Relaxed surfaces of ScZn11Al (C2/m)

Miller indices refer to the conventional cell with roughly a = 5.2 Å, b = 12.4 Å, c = 6.7 Å, beta = 112.7°. A slab's termination, or an adsorbate's site, needn't be the most stable one. Unless it was free, the lattice is the bulk crystal's, which may come from another functional.

A (110) slab (2 Al, 2 Sc and 22 Zn atoms), relaxed in r2SCAN with the first 13 atoms held:
26
Lattice="6.6255 0 0 0.996 6.5613 0 0 0 23.5069" pbc="T T F"
Sc 1.992 1.739 10.328
Al 5.305 1.739 10.328
Zn 6.645 4.057 10.331
Zn 2.49 5.019 10.328
Zn 4.96 5.982 10.326
Zn 7.412 6.381 11.608
Zn 3.964 3.444 11.899
Zn 3.198 6.018 12.536
Zn 4.309 0.869 12.553
Zn 6.416 2.281 12.57
Zn 1.494 4.15 12.553
Zn 5.649 4.856 13.207
Zn 2.202 1.919 13.498
Zn 5.811 5.041 7.846
Zn 4.221 1.025 8.081
Zn 6.381 2.514 8.079
Zn 1.613 4.083 8.107
Zn 3.398 5.979 8.118
Zn 0.032 0.062 8.687
Zn 3.997 3.484 8.79
Sc 7.58 6.51 14.544
Zn 3.067 4.335 14.715
Zn 4.803 2.347 14.751
Al 3.351 0.137 14.962
Zn 0.679 3.295 14.957
Zn 5.425 4.592 15.737

A (110) slab (2 Al, 2 Sc and 22 Zn atoms), relaxed in r2SCAN with the first 13 atoms held:
26
Lattice="6.6255 0 0 0.996 6.5613 0 0 0 23.5069" pbc="T T F"
Zn 5.425 4.592 6.52
Al 3.351 0.137 7.295
Zn 0.679 3.295 7.3
Zn 4.803 2.347 7.505
Zn 3.067 4.335 7.542
Sc 7.58 6.51 7.712
Zn 2.202 1.919 8.759
Zn 5.649 4.856 9.05
Zn 4.309 0.869 9.704
Zn 6.416 2.281 9.687
Zn 1.494 4.15 9.704
Zn 3.198 6.018 9.721
Zn 3.964 3.444 10.358
Zn 7.418 6.385 10.741
Zn 6.556 3.986 11.815
Zn 4.887 5.919 11.832
Sc 1.963 1.72 11.974
Al 5.209 1.748 11.98
Zn 2.488 4.898 11.958
Zn 6.608 0.025 13.549
Zn 3.912 3.411 13.601
Zn 3.346 5.94 14.127
Zn 4.18 0.948 14.194
Zn 6.333 2.474 14.198
Zn 1.525 4.062 14.15
Zn 5.753 4.996 14.365

A (110) slab with Cl added as an adsorbate (2 Al, 1 Cl, 2 Sc and 22 Zn atoms), relaxed in r2SCAN with the first 13 atoms held:
27
Lattice="6.6255 0 0 0.996 6.5613 0 0 0 23.5069" pbc="T T F"
Zn 5.811 5.041 6.596
Zn 4.221 1.025 6.831
Zn 6.381 2.514 6.829
Zn 1.613 4.083 6.857
Zn 3.398 5.979 6.868
Zn 0.032 0.062 7.437
Zn 3.997 3.484 7.54
Sc 1.992 1.739 9.078
Al 5.305 1.739 9.078
Zn 6.645 4.057 9.081
Zn 2.49 5.019 9.078
Zn 4.96 5.982 9.076
Zn 7.412 6.381 10.358
Zn 3.915 3.376 10.657
Zn 1.504 4.102 11.261
Zn 4.269 0.858 11.359
Zn 6.395 2.251 11.417
Zn 3.186 6.031 11.451
Zn 5.666 4.894 11.608
Zn 2.159 1.895 12.292
Zn 3.004 4.235 13.415
Sc 7.52 6.49 13.43
Zn 4.711 2.305 13.543
Zn 0.585 3.378 13.642
Al 3.07 0.213 14.006
Zn 5.31 4.667 14.238
Cl 1.241 0.401 15.526

A (110) slab with Cl added as an adsorbate (2 Al, 1 Cl, 2 Sc and 22 Zn atoms), relaxed in r2SCAN with the first 13 atoms held:
27
Lattice="6.6255 0 0 0.996 6.5613 0 0 0 23.5069" pbc="T T F"
Zn 5.811 5.041 6.596
Zn 4.221 1.025 6.831
Zn 6.381 2.514 6.829
Zn 1.613 4.083 6.857
Zn 3.398 5.979 6.868
Zn 0.032 0.062 7.437
Zn 3.997 3.484 7.54
Sc 1.992 1.739 9.078
Al 5.305 1.739 9.078
Zn 6.645 4.057 9.081
Zn 2.49 5.019 9.078
Zn 4.96 5.982 9.076
Zn 7.412 6.381 10.358
Zn 3.93 3.407 10.659
Zn 4.275 0.897 11.316
Zn 1.503 4.118 11.306
Zn 3.196 6.039 11.348
Zn 6.432 2.259 11.39
Zn 5.668 4.921 11.656
Zn 2.155 1.88 12.327
Zn 3.035 4.273 13.424
Zn 4.729 2.32 13.489
Sc 7.548 6.489 13.504
Al 3.32 0.108 13.716
Zn 0.634 3.289 13.704
Zn 5.36 4.564 14.325
Cl 0.492 0.318 15.725

A (110) slab with OH added as an adsorbate (2 Al, 1 H, 1 O, 2 Sc and 22 Zn atoms), relaxed in r2SCAN with the first 13 atoms held:
28
Lattice="6.6255 0 0 0.996 6.5613 0 0 0 23.5069" pbc="T T F"
Zn 5.811 5.041 6.596
Zn 4.221 1.025 6.831
Zn 6.381 2.514 6.829
Zn 1.613 4.083 6.857
Zn 3.398 5.979 6.868
Zn 0.032 0.062 7.437
Zn 3.997 3.484 7.54
Sc 1.992 1.739 9.078
Al 5.305 1.739 9.078
Zn 6.645 4.057 9.081
Zn 2.49 5.019 9.078
Zn 4.96 5.982 9.076
Zn 7.412 6.381 10.358
Zn 3.919 3.37 10.647
Zn 1.51 4.103 11.259
Zn 4.279 0.859 11.379
Zn 6.391 2.263 11.416
Zn 3.201 6.028 11.443
Zn 5.67 4.891 11.604
Zn 2.156 1.892 12.279
Zn 3.03 4.188 13.377
Sc 7.572 6.503 13.425
Zn 4.733 2.286 13.577
Zn 0.585 3.398 13.646
Al 2.953 0.218 14.041
Zn 5.31 4.718 14.212
O 1.354 0.243 15.014
H 2.301 6.201 15.765

A (110) slab with OH added as an adsorbate (2 Al, 1 H, 1 O, 2 Sc and 22 Zn atoms), relaxed in r2SCAN with the first 13 atoms held:
28
Lattice="6.6255 0 0 0.996 6.5613 0 0 0 23.5069" pbc="T T F"
Zn 5.811 5.041 6.596
Zn 4.221 1.025 6.831
Zn 6.381 2.514 6.829
Zn 1.613 4.083 6.857
Zn 3.398 5.979 6.868
Zn 0.032 0.062 7.437
Zn 3.997 3.484 7.54
Sc 1.992 1.739 9.078
Al 5.305 1.739 9.078
Zn 6.645 4.057 9.081
Zn 2.49 5.019 9.078
Zn 4.96 5.982 9.076
Zn 7.412 6.381 10.358
Zn 3.894 3.403 10.643
Zn 4.266 0.902 11.283
Zn 1.473 4.112 11.35
Zn 3.19 5.995 11.356
Zn 6.393 2.285 11.493
Zn 5.645 4.923 11.609
Zn 2.159 1.874 12.262
Zn 4.599 2.307 13.476
Zn 3.003 4.29 13.516
Sc 7.56 6.524 13.491
Al 3.388 0.023 13.664
Zn 0.749 2.956 14.061
Zn 5.51 4.479 14.212
O 0.435 1.098 15.071
H 6.482 1.224 15.831

A (110) slab with OH added as an adsorbate (2 Al, 1 H, 1 O, 2 Sc and 22 Zn atoms), relaxed in r2SCAN with the first 13 atoms held:
28
Lattice="6.6255 0 0 0.996 6.5613 0 0 0 23.5069" pbc="T T F"
Zn 5.811 5.041 6.596
Zn 4.221 1.025 6.831
Zn 6.381 2.514 6.829
Zn 1.613 4.083 6.857
Zn 3.398 5.979 6.868
Zn 0.032 0.062 7.437
Zn 3.997 3.484 7.54
Sc 1.992 1.739 9.078
Al 5.305 1.739 9.078
Zn 6.645 4.057 9.081
Zn 2.49 5.019 9.078
Zn 4.96 5.982 9.076
Zn 7.412 6.381 10.358
Zn 3.937 3.417 10.65
Zn 4.276 0.905 11.307
Zn 1.507 4.118 11.3
Zn 3.197 6.046 11.339
Zn 6.439 2.259 11.387
Zn 5.671 4.926 11.671
Zn 2.161 1.883 12.33
Zn 3.044 4.279 13.412
Zn 4.731 2.325 13.472
Sc 7.57 6.504 13.577
Al 3.341 0.101 13.69
Zn 0.641 3.3 13.688
Zn 5.359 4.553 14.327
O 0.332 0.249 15.365
H 0.389 0.352 16.312

A (110) slab (2 Al, 2 Sc and 22 Zn atoms), relaxed in r2SCAN with the first 13 atoms held:
26
Lattice="6.6255 0 0 0.996 6.5613 0 0 0 23.5069" pbc="T T F"
Zn 5.811 5.041 6.596
Zn 4.221 1.025 6.831
Zn 6.381 2.514 6.829
Zn 1.613 4.083 6.857
Zn 3.398 5.979 6.868
Zn 0.032 0.062 7.437
Zn 3.997 3.484 7.54
Sc 1.992 1.739 9.078
Al 5.305 1.739 9.078
Zn 6.645 4.057 9.081
Zn 2.49 5.019 9.078
Zn 4.96 5.982 9.076
Zn 7.412 6.381 10.358
Zn 3.926 3.413 10.628
Zn 4.302 0.922 11.347
Zn 1.525 4.141 11.344
Zn 3.222 6.052 11.332
Zn 6.454 2.293 11.378
Zn 5.657 4.912 11.681
Zn 2.182 1.901 12.371
Sc 7.555 6.494 13.283
Zn 4.801 2.347 13.518
Zn 3.073 4.334 13.469
Al 3.363 0.136 13.732
Zn 0.693 3.312 13.744
Zn 5.437 4.607 14.35
